Relaxed structures: P-421c Pd4Se(110) on Fm-3m Au(111)

2 cells of Pd4Se(110) on 12 of Au(111), with [001] along [10-1]; the film is strained by +2.4% and +1.6% in the plane and −2.1% along its normal. The learned potential PET-MAD placed the film on the substrate, for up to three pairs of terminations. DFT then relaxed up to 6 Å on each side of the interface, with the rest of the substrate held and the rest of the film rigid, and the same atoms of each slab alone.

The interface (60 Au, 64 Pd and 16 Se atoms), relaxed in r2SCAN+rVV10:
140
Lattice="-5.8147 0 0 0 -15.107 0 0 0 38.4" pbc="T T F"
Au -5.813 -13.431 6.942
Au -2.906 -13.431 6.942
Au -4.359 -10.913 6.942
Au -1.452 -10.913 6.942
Au -5.813 -8.396 6.942
Au -2.906 -8.396 6.942
Au -4.359 -5.878 6.942
Au -1.452 -5.878 6.942
Au -5.813 -3.36 6.942
Au -2.906 -3.36 6.942
Au -4.359 -0.842 6.942
Au -1.452 -0.842 6.942
Au -4.361 -12.593 9.37
Au -1.454 -12.593 9.37
Au -2.907 -10.075 9.37
Au 0 -10.075 9.37
Au -4.361 -7.558 9.37
Au -1.454 -7.558 9.37
Au -2.907 -5.04 9.37
Au 0 -5.04 9.37
Au -4.361 -2.522 9.37
Au -1.454 -2.522 9.37
Au -2.907 -0.004 9.37
Au 0 -0.004 9.37
Au -4.361 -14.268 11.741
Au -1.454 -14.268 11.741
Au -2.907 -11.75 11.741
Au 0 -11.75 11.741
Au -4.361 -9.232 11.741
Au -1.454 -9.232 11.741
Au -2.907 -6.714 11.741
Au 0 -6.714 11.741
Au -4.361 -4.196 11.741
Au -1.454 -4.196 11.741
Au -2.907 -1.679 11.741
Au 0 -1.679 11.741
Au -5.712 -8.472 14.047
Au -5.725 -13.427 14.09
Au -2.826 -13.438 14.098
Au -1.38 -10.91 14.124
Au -2.817 -8.464 14.065
Au -1.559 -5.875 14.063
Au -4.463 -5.846 14.068
Au -2.992 -3.311 14.126
Au -4.458 -0.886 14.093
Au -1.529 -0.876 14.101
Au -4.309 -10.93 14.238
Au -0.073 -3.334 14.211
Au -1.201 -7.77 16.341
Au -4.182 -7.617 16.298
Au -1.209 -12.501 16.398
Au -0.289 -5.128 16.416
Au -3.12 -4.943 16.368
Au -3.135 -0.22 16.411
Au -0.203 -0.043 16.413
Au -4.035 -12.686 16.515
Au -2.771 -10.042 16.638
Au -1.599 -2.513 16.676
Au -5.592 -10.096 17.028
Au -4.589 -2.519 17.071
Pd -2.589 -6.796 18.36
Pd -1.93 -14.219 18.5
Pd -4.705 -4.876 18.617
Pd -5.488 -12.393 18.698
Pd -5.346 -7.458 18.694
Pd -4.695 -15.016 18.752
Pd -2.341 -11.616 18.784
Pd -1.731 -4.283 18.75
Pd -2.726 -1.65 19.414
Pd -3.278 -9.072 19.653
Pd -5.676 -2.516 19.702
Pd -0.392 -9.93 19.799
Se -4.135 -11.23 20.302
Se -1.303 -7.656 20.275
Se -0.801 -0.311 20.252
Se -3.595 -3.739 20.374
Pd -3.729 -13.552 20.851
Pd -3.47 -6.16 20.876
Pd -0.448 -5.448 20.867
Pd -0.966 -13.081 20.966
Pd -1.74 -3.123 21.749
Pd -4.746 -0.823 21.744
Pd -2.136 -10.759 21.783
Pd -5.011 -8.277 21.762
Pd -1.952 -0.438 22.405
Pd -4.928 -11.021 22.522
Pd -1.973 -8.077 22.535
Pd -4.796 -3.528 22.47
Pd -0.108 -13.714 23.445
Pd -3.019 -12.945 23.447
Pd -0.108 -6.16 23.445
Pd -3.019 -5.392 23.447
Se -1.032 -11.442 23.936
Se -3.935 -7.666 23.936
Se -1.032 -3.889 23.936
Se -3.935 -0.112 23.936
Pd -3.019 -9.938 24.427
Pd -0.111 -9.17 24.425
Pd -3.019 -2.385 24.427
Pd -0.111 -1.617 24.425
Pd -1.936 -14.703 25.366
Pd -4.847 -11.957 25.367
Pd -1.936 -7.149 25.366
Pd -4.847 -4.404 25.367
Pd -4.848 -14.704 26.143
Pd -1.94 -11.959 26.142
Pd -4.848 -7.15 26.143
Pd -1.94 -4.405 26.142
Pd -0.128 -9.936 27.092
Pd -3.037 -9.17 27.093
Pd -0.128 -2.382 27.092
Pd -3.037 -1.616 27.093
Se -3.941 -11.417 27.576
Se -1.035 -7.687 27.577
Se -3.941 -3.864 27.576
Se -1.035 -0.134 27.577
Pd -3.059 -13.683 28.007
Pd -0.151 -12.977 28.005
Pd -3.059 -6.129 28.007
Pd -0.151 -5.424 28.005
Pd -1.952 -10.995 29.019
Pd -4.863 -8.11 29.022
Pd -1.952 -3.442 29.019
Pd -4.863 -0.557 29.022
Pd -4.977 -11.051 29.741
Pd -2.066 -8.05 29.743
Pd -4.977 -3.498 29.741
Pd -2.066 -0.496 29.743
Pd -0.143 -13.669 30.703
Pd -3.057 -12.977 30.704
Pd -0.143 -6.116 30.703
Pd -3.057 -5.424 30.704
Se -1.126 -11.472 31.323
Se -4.027 -7.63 31.32
Se -1.126 -3.918 31.323
Se -4.027 -0.077 31.32
Pd -3.103 -9.957 31.413
Pd -0.193 -9.148 31.417
Pd -3.103 -2.404 31.413
Pd -0.193 -1.594 31.417

The strained slab of P-421c Pd4Se(110) alone (64 Pd and 16 Se atoms), relaxed in r2SCAN+rVV10:
80
Lattice="-5.8147 0 0 0 -15.107 0 0 0 26.88" pbc="T T F"
Pd -5.717 -12.396 6.899
Pd -2.82 -6.758 6.902
Pd -2.196 -14.286 7.094
Pd -5.109 -4.881 7.099
Pd -4.89 -14.854 7.593
Pd -1.985 -4.302 7.597
Pd -2.303 -11.739 7.797
Pd -5.216 -7.429 7.8
Pd -0.141 -2.483 8.418
Pd -3.048 -1.568 8.42
Pd -0.43 -9.893 8.514
Pd -3.342 -9.276 8.507
Se -4.463 -11.545 8.727
Se -1.564 -7.625 8.721
Se -3.947 -3.781 8.847
Se -1.036 -0.271 8.848
Pd -3.459 -13.659 9.571
Pd -0.584 -13.065 9.552
Pd -3.503 -6.097 9.553
Pd -0.565 -5.513 9.572
Pd -2 -3.274 10.433
Pd -4.905 -0.785 10.433
Pd -2.098 -10.878 10.482
Pd -5.002 -8.291 10.483
Pd -4.856 -11.043 11.104
Pd -1.947 -8.127 11.1
Pd -4.855 -3.542 11.108
Pd -1.944 -0.522 11.109
Pd -0.079 -13.746 12.095
Pd -2.989 -12.977 12.098
Pd -0.079 -6.192 12.095
Pd -2.989 -5.424 12.098
Se -1.002 -11.474 12.586
Se -3.906 -7.698 12.587
Se -1.002 -3.92 12.586
Se -3.906 -0.144 12.587
Pd -2.989 -9.97 13.077
Pd -0.082 -9.202 13.075
Pd -2.989 -2.417 13.077
Pd -0.082 -1.648 13.075
Pd -1.906 -14.735 14.017
Pd -4.818 -11.989 14.018
Pd -1.906 -7.181 14.017
Pd -4.818 -4.436 14.018
Pd -4.819 -14.736 14.794
Pd -1.91 -11.991 14.793
Pd -4.819 -7.182 14.794
Pd -1.91 -4.437 14.793
Pd -0.098 -9.967 15.743
Pd -3.007 -9.202 15.743
Pd -0.098 -2.414 15.743
Pd -3.007 -1.648 15.743
Se -3.911 -11.449 16.227
Se -1.005 -7.719 16.227
Se -3.911 -3.896 16.227
Se -1.005 -0.166 16.227
Pd -3.029 -13.715 16.657
Pd -0.121 -13.009 16.655
Pd -3.029 -6.161 16.657
Pd -0.121 -5.456 16.655
Pd -1.923 -11.027 17.669
Pd -4.833 -8.142 17.673
Pd -1.923 -3.474 17.669
Pd -4.833 -0.589 17.673
Pd -4.947 -11.083 18.392
Pd -2.036 -8.081 18.394
Pd -4.947 -3.529 18.392
Pd -2.036 -0.528 18.394
Pd -0.113 -13.701 19.353
Pd -3.027 -13.009 19.354
Pd -0.113 -6.148 19.353
Pd -3.027 -5.455 19.354
Se -1.097 -11.504 19.973
Se -3.997 -7.662 19.97
Se -1.097 -3.95 19.973
Se -3.997 -0.108 19.97
Pd -3.073 -9.989 20.063
Pd -0.164 -9.18 20.067
Pd -3.073 -2.436 20.063
Pd -0.164 -1.626 20.067

The interface (60 Au, 64 Pd and 16 Se atoms), relaxed in r2SCAN+rVV10:
140
Lattice="-5.8147 0 0 0 -15.107 0 0 0 38.4" pbc="T T F"
Au -5.813 -13.431 6.843
Au -2.906 -13.431 6.843
Au -4.359 -10.913 6.843
Au -1.452 -10.913 6.843
Au -5.813 -8.396 6.843
Au -2.906 -8.396 6.843
Au -4.359 -5.878 6.843
Au -1.452 -5.878 6.843
Au -5.813 -3.36 6.843
Au -2.906 -3.36 6.843
Au -4.359 -0.842 6.843
Au -1.452 -0.842 6.843
Au -4.361 -12.593 9.271
Au -1.454 -12.593 9.271
Au -2.907 -10.075 9.271
Au 0 -10.075 9.271
Au -4.361 -7.558 9.271
Au -1.454 -7.558 9.271
Au -2.907 -5.04 9.271
Au 0 -5.04 9.271
Au -4.361 -2.522 9.271
Au -1.454 -2.522 9.271
Au -2.907 -0.004 9.271
Au 0 -0.004 9.271
Au -4.361 -14.268 11.642
Au -1.454 -14.268 11.642
Au -2.907 -11.75 11.642
Au 0 -11.75 11.642
Au -4.361 -9.232 11.642
Au -1.454 -9.232 11.642
Au -2.907 -6.714 11.642
Au 0 -6.714 11.642
Au -4.361 -4.196 11.642
Au -1.454 -4.196 11.642
Au -2.907 -1.679 11.642
Au 0 -1.679 11.642
Au -5.81 -3.327 13.938
Au -2.928 -13.419 14.016
Au -1.387 -10.972 13.982
Au -4.355 -10.9 13.95
Au -5.753 -8.398 14.019
Au -2.805 -8.408 13.985
Au -4.307 -5.921 13.99
Au -1.425 -5.855 14.003
Au -2.958 -3.374 14.016
Au -1.55 -0.849 14.024
Au -0.031 -13.482 14.074
Au -4.419 -0.846 14.059
Au -2.84 -10.177 16.224
Au -5.667 -4.916 16.235
Au -4.427 -12.386 16.323
Au -1.433 -2.723 16.288
Au -3.16 -14.911 16.434
Au -5.813 -9.941 16.45
Au -4.058 -7.693 16.399
Au -1.166 -7.374 16.432
Au -0.279 -0.176 16.445
Au -1.429 -12.622 16.545
Au -2.872 -5.131 16.471
Au -4.282 -2.456 16.563
Pd -4.898 -13.883 18.406
Pd -1.872 -9.05 18.392
Pd -4.805 -6.117 18.409
Pd -2.057 -1.312 18.384
Pd -2.975 -11.789 18.881
Pd -0.095 -3.377 18.889
Pd -0.034 -11.071 18.966
Pd -2.977 -4.112 19.023
Se -1.113 -13.271 19.635
Se -3.999 -9.496 19.591
Se -1.109 -5.675 19.595
Se -4.048 -1.899 19.648
Pd -3.021 -7.216 20.145
Pd -3.08 -14.716 20.237
Pd -0.111 -7.961 20.152
Pd -0.205 -0.477 20.203
Pd -4.873 -12.686 21.031
Pd -1.971 -10.059 21.008
Pd -4.898 -5.113 21.022
Pd -1.976 -2.488 21.041
Pd -1.925 -12.741 21.838
Pd -4.846 -9.978 21.804
Pd -1.944 -5.202 21.812
Pd -4.838 -2.428 21.849
Pd -0.122 -14.742 22.785
Pd -3.03 -7.991 22.763
Pd -0.125 -7.188 22.767
Pd -3.03 -0.437 22.803
Se -3.953 -13.241 23.243
Se -1.046 -9.482 23.228
Se -3.955 -5.697 23.23
Se -1.048 -1.933 23.248
Pd -0.125 -11.749 23.724
Pd -3.032 -10.981 23.723
Pd -0.125 -4.196 23.724
Pd -3.032 -3.428 23.723
Pd -1.953 -13.768 24.665
Pd -4.856 -8.96 24.664
Pd -1.953 -6.215 24.665
Pd -4.856 -1.407 24.664
Pd -4.86 -13.77 25.44
Pd -1.954 -8.962 25.441
Pd -4.86 -6.217 25.44
Pd -1.954 -1.408 25.441
Pd -3.029 -11.748 26.382
Pd -0.125 -10.98 26.384
Pd -3.029 -4.195 26.382
Pd -0.125 -3.426 26.384
Se -1.041 -13.254 26.873
Se -3.953 -9.476 26.873
Se -1.041 -5.7 26.873
Se -3.953 -1.923 26.873
Pd -3.038 -14.76 27.277
Pd -0.132 -7.971 27.277
Pd -3.038 -7.207 27.277
Pd -0.132 -0.417 27.277
Pd -4.965 -12.895 28.501
Pd -2.058 -9.835 28.501
Pd -4.965 -5.341 28.501
Pd -2.058 -2.282 28.501
Pd -2.217 -12.695 28.898
Pd -5.124 -10.032 28.898
Pd -2.217 -5.141 28.898
Pd -5.124 -2.478 28.898
Pd -0.806 -14.933 29.837
Pd -3.711 -7.793 29.837
Pd -0.806 -7.38 29.837
Pd -3.711 -0.239 29.837
Pd -0.693 -11.53 30.777
Pd -3.601 -11.195 30.776
Pd -0.693 -3.977 30.777
Pd -3.601 -3.642 30.776
Se -4.892 -13.416 30.96
Se -1.986 -9.315 30.963
Se -4.892 -5.862 30.96
Se -1.986 -1.762 30.963
Pd -2.46 -13.564 31.497
Pd -5.368 -9.161 31.495
Pd -2.46 -6.011 31.497
Pd -5.368 -1.608 31.495

The strained slab of P-421c Pd4Se(110) alone (64 Pd and 16 Se atoms), relaxed in r2SCAN+rVV10:
80
Lattice="-5.8147 0 0 0 -15.107 0 0 0 25.92" pbc="T T F"
Pd -5.358 -13.555 6.573
Pd -2.451 -9.169 6.573
Pd -5.358 -6.002 6.573
Pd -2.451 -1.617 6.574
Se -1.984 -13.404 7.03
Se -4.892 -9.323 7.03
Se -1.984 -5.851 7.029
Se -4.892 -1.77 7.03
Pd -3.569 -11.54 7.311
Pd -0.663 -11.184 7.31
Pd -3.57 -3.988 7.312
Pd -0.663 -3.632 7.31
Pd -3.652 -14.907 8.181
Pd -0.744 -7.817 8.182
Pd -3.652 -7.354 8.181
Pd -0.744 -0.265 8.181
Pd -5.106 -12.697 9.146
Pd -2.197 -10.028 9.146
Pd -5.107 -5.144 9.146
Pd -2.196 -2.475 9.146
Pd -2.02 -12.899 9.524
Pd -4.927 -9.826 9.524
Pd -2.021 -5.346 9.524
Pd -4.926 -2.273 9.524
Pd -0.128 -14.755 10.741
Pd -3.034 -7.971 10.739
Pd -0.129 -7.202 10.741
Pd -3.034 -0.418 10.739
Se -3.911 -13.233 11.148
Se -1.003 -9.495 11.149
Se -3.911 -5.679 11.148
Se -1.002 -1.941 11.15
Pd -0.115 -11.748 11.629
Pd -3.022 -10.98 11.627
Pd -0.115 -4.195 11.629
Pd -3.022 -3.427 11.627
Pd -1.943 -13.768 12.57
Pd -4.846 -8.96 12.569
Pd -1.943 -6.214 12.57
Pd -4.846 -1.406 12.569
Pd -4.85 -13.769 13.345
Pd -1.944 -8.961 13.346
Pd -4.85 -6.216 13.345
Pd -1.944 -1.407 13.346
Pd -3.019 -11.747 14.287
Pd -0.115 -10.979 14.289
Pd -3.019 -4.194 14.287
Pd -0.115 -3.425 14.289
Se -1.031 -13.253 14.778
Se -3.943 -9.476 14.777
Se -1.031 -5.699 14.778
Se -3.943 -1.922 14.777
Pd -3.028 -14.759 15.182
Pd -0.122 -7.97 15.182
Pd -3.028 -7.206 15.182
Pd -0.122 -0.416 15.182
Pd -4.955 -12.894 16.406
Pd -2.049 -9.834 16.406
Pd -4.955 -5.34 16.406
Pd -2.049 -2.281 16.406
Pd -2.207 -12.694 16.803
Pd -5.114 -10.031 16.803
Pd -2.207 -5.141 16.803
Pd -5.114 -2.478 16.803
Pd -0.796 -14.932 17.741
Pd -3.701 -7.792 17.741
Pd -0.796 -7.379 17.741
Pd -3.701 -0.238 17.741
Pd -0.683 -11.529 18.682
Pd -3.591 -11.194 18.681
Pd -0.683 -3.976 18.682
Pd -3.591 -3.641 18.681
Se -4.882 -13.415 18.865
Se -1.976 -9.314 18.867
Se -4.882 -5.862 18.865
Se -1.976 -1.761 18.867
Pd -2.45 -13.563 19.402
Pd -5.358 -9.16 19.4
Pd -2.45 -6.01 19.402
Pd -5.358 -1.607 19.4

The interface (60 Au, 64 Pd and 16 Se atoms), relaxed in r2SCAN+rVV10:
140
Lattice="-5.8147 0 0 0 -15.107 0 0 0 38.4" pbc="T T F"
Au -5.813 -13.431 6.685
Au -2.906 -13.431 6.685
Au -4.359 -10.913 6.685
Au -1.452 -10.913 6.685
Au -5.813 -8.396 6.685
Au -2.906 -8.396 6.685
Au -4.359 -5.878 6.685
Au -1.452 -5.878 6.685
Au -5.813 -3.36 6.685
Au -2.906 -3.36 6.685
Au -4.359 -0.842 6.685
Au -1.452 -0.842 6.685
Au -4.361 -12.593 9.113
Au -1.454 -12.593 9.113
Au -2.907 -10.075 9.113
Au 0 -10.075 9.113
Au -4.361 -7.558 9.113
Au -1.454 -7.558 9.113
Au -2.907 -5.04 9.113
Au 0 -5.04 9.113
Au -4.361 -2.522 9.113
Au -1.454 -2.522 9.113
Au -2.907 -0.004 9.113
Au 0 -0.004 9.113
Au -4.361 -14.268 11.484
Au -1.454 -14.268 11.484
Au -2.907 -11.75 11.484
Au 0 -11.75 11.484
Au -4.361 -9.232 11.484
Au -1.454 -9.232 11.484
Au -2.907 -6.714 11.484
Au 0 -6.714 11.484
Au -4.361 -4.196 11.484
Au -1.454 -4.196 11.484
Au -2.907 -1.679 11.484
Au 0 -1.679 11.484
Au -4.507 -10.95 13.807
Au -1.586 -10.95 13.807
Au -0.013 -8.358 13.829
Au -5.709 -3.394 13.788
Au -2.794 -3.408 13.806
Au -4.397 -0.82 13.848
Au -1.461 -0.788 13.803
Au -2.998 -13.424 13.888
Au -2.915 -8.37 13.876
Au -4.303 -5.88 13.911
Au -1.421 -5.899 13.915
Au -0.074 -13.429 13.961
Au -1.186 -2.428 16.036
Au -3.224 -10.126 16.079
Au -0.312 -10.041 16.063
Au -4.09 -2.6 16.077
Au -2.891 -0.016 16.191
Au -4.482 -7.52 16.288
Au -5.767 -5.013 16.254
Au -5.806 -15.043 16.416
Au -4.437 -12.622 16.43
Au -1.608 -12.6 16.351
Au -1.512 -7.52 16.386
Au -2.846 -5.057 16.439
Pd -1.902 -10.362 18.403
Pd -4.824 -9.485 18.369
Pd -2.227 -2.875 18.436
Pd -5.131 -1.882 18.416
Se -0.125 -4.249 18.827
Se -3.024 -0.484 18.794
Se -5.803 -11.821 18.904
Se -2.889 -8.03 18.863
Pd -5.031 -14.126 18.982
Pd -4.969 -6.519 18.967
Pd -2.124 -5.719 19.047
Pd -2.082 -13.311 19.059
Pd -3.825 -11.258 20.228
Pd -0.909 -8.541 20.218
Pd -4.035 -3.679 20.268
Pd -1.12 -1.028 20.254
Pd -0.993 -11.297 21.011
Pd -3.903 -8.504 20.984
Pd -1.065 -3.78 21.007
Pd -3.975 -0.923 20.985
Pd -2.111 -14.021 21.819
Pd -4.997 -13.337 21.797
Pd -2.092 -6.487 21.819
Pd -5.013 -5.809 21.795
Se -3.018 -11.806 22.431
Se -0.105 -8.011 22.428
Se -3.054 -4.266 22.407
Se -0.143 -0.446 22.402
Pd -4.999 -10.281 22.895
Pd -2.099 -9.527 22.889
Pd -5.065 -2.723 22.902
Pd -2.162 -1.98 22.896
Pd -3.919 -15.056 23.809
Pd -1.016 -12.311 23.811
Pd -3.919 -7.503 23.809
Pd -1.016 -4.757 23.811
Pd -1.017 -15.057 24.587
Pd -3.923 -12.312 24.585
Pd -1.017 -7.504 24.587
Pd -3.923 -4.759 24.585
Pd -2.092 -10.29 25.527
Pd -5.002 -9.522 25.529
Pd -2.092 -2.737 25.527
Pd -5.002 -1.969 25.529
Se -0.104 -11.796 26.019
Se -3.016 -8.019 26.018
Se -0.104 -4.243 26.019
Se -3.016 -0.465 26.018
Pd -5.003 -14.068 26.509
Pd -2.095 -13.3 26.507
Pd -5.003 -6.515 26.509
Pd -2.095 -5.747 26.507
Pd -3.945 -11.394 27.502
Pd -1.042 -8.421 27.5
Pd -3.945 -3.84 27.502
Pd -1.042 -0.867 27.5
Pd -1.129 -11.216 28.145
Pd -4.038 -8.598 28.146
Pd -1.129 -3.662 28.145
Pd -4.038 -1.044 28.146
Pd -2.41 -13.993 29.079
Pd -5.32 -13.374 29.083
Pd -2.41 -6.44 29.079
Pd -5.32 -5.82 29.083
Se -3.231 -11.799 29.835
Se -0.318 -8.028 29.831
Se -3.231 -4.245 29.835
Se -0.318 -0.474 29.831
Pd -5.109 -10.273 30.101
Pd -2.207 -9.545 30.095
Pd -5.109 -2.719 30.101
Pd -2.207 -1.992 30.095
Pd -1.138 -12.08 30.931
Pd -4.041 -7.723 30.93
Pd -1.138 -4.527 30.931
Pd -4.041 -0.17 30.93
Pd -1.511 -14.624 31.658
Pd -4.433 -12.74 31.668
Pd -1.511 -7.07 31.658
Pd -4.433 -5.187 31.668

The strained slab of P-421c Pd4Se(110) alone (64 Pd and 16 Se atoms), relaxed in r2SCAN+rVV10:
80
Lattice="-5.8147 0 0 0 -15.107 0 0 0 26.88" pbc="T T F"
Pd -2.224 -10.319 6.897
Pd -5.131 -9.472 6.896
Pd -2.225 -2.766 6.897
Pd -5.132 -1.918 6.896
Se -0.23 -11.826 6.975
Se -3.137 -7.964 6.976
Se -0.231 -4.272 6.975
Se -3.138 -0.411 6.976
Pd -5.077 -14.041 7.644
Pd -2.17 -13.303 7.643
Pd -5.077 -6.486 7.645
Pd -2.171 -5.748 7.643
Pd -4.117 -11.368 8.566
Pd -1.208 -8.422 8.566
Pd -4.117 -3.813 8.567
Pd -1.209 -0.869 8.566
Pd -1.052 -11.275 9.28
Pd -3.96 -8.516 9.28
Pd -1.053 -3.721 9.28
Pd -3.961 -0.963 9.28
Pd -2.171 -14.033 10.282
Pd -5.079 -13.311 10.284
Pd -2.171 -6.479 10.282
Pd -5.079 -5.757 10.284
Se -3.054 -11.771 10.71
Se -0.146 -8.02 10.711
Se -3.054 -4.218 10.71
Se -0.146 -0.466 10.711
Pd -5.059 -10.274 11.227
Pd -2.152 -9.518 11.225
Pd -5.06 -2.721 11.227
Pd -2.152 -1.964 11.225
Pd -3.943 -15.046 12.143
Pd -1.04 -12.3 12.144
Pd -3.943 -7.492 12.143
Pd -1.04 -4.746 12.144
Pd -1.041 -15.047 12.92
Pd -3.947 -12.302 12.919
Pd -1.041 -7.493 12.92
Pd -3.947 -4.748 12.919
Pd -2.116 -10.28 13.861
Pd -5.027 -9.511 13.864
Pd -2.116 -2.726 13.861
Pd -5.027 -1.958 13.864
Se -0.128 -11.785 14.353
Se -3.04 -8.008 14.352
Se -0.128 -4.232 14.353
Se -3.04 -0.455 14.352
Pd -5.027 -14.058 14.843
Pd -2.119 -13.289 14.841
Pd -5.027 -6.504 14.843
Pd -2.119 -5.736 14.841
Pd -3.969 -11.383 15.835
Pd -1.066 -8.41 15.833
Pd -3.969 -3.83 15.835
Pd -1.066 -0.856 15.833
Pd -1.153 -11.205 16.48
Pd -4.063 -8.587 16.48
Pd -1.153 -3.652 16.48
Pd -4.063 -1.034 16.48
Pd -2.434 -13.983 17.413
Pd -5.345 -13.363 17.417
Pd -2.434 -6.429 17.413
Pd -5.345 -5.81 17.417
Se -3.255 -11.788 18.169
Se -0.342 -8.017 18.165
Se -3.255 -4.234 18.169
Se -0.342 -0.463 18.165
Pd -5.133 -10.262 18.435
Pd -2.231 -9.534 18.429
Pd -5.133 -2.708 18.435
Pd -2.231 -1.981 18.429
Pd -1.162 -12.069 19.265
Pd -4.065 -7.713 19.264
Pd -1.162 -4.516 19.265
Pd -4.065 -0.159 19.264
Pd -1.535 -14.613 19.992
Pd -4.457 -12.729 20.002
Pd -1.535 -7.06 19.992
Pd -4.457 -5.176 20.002
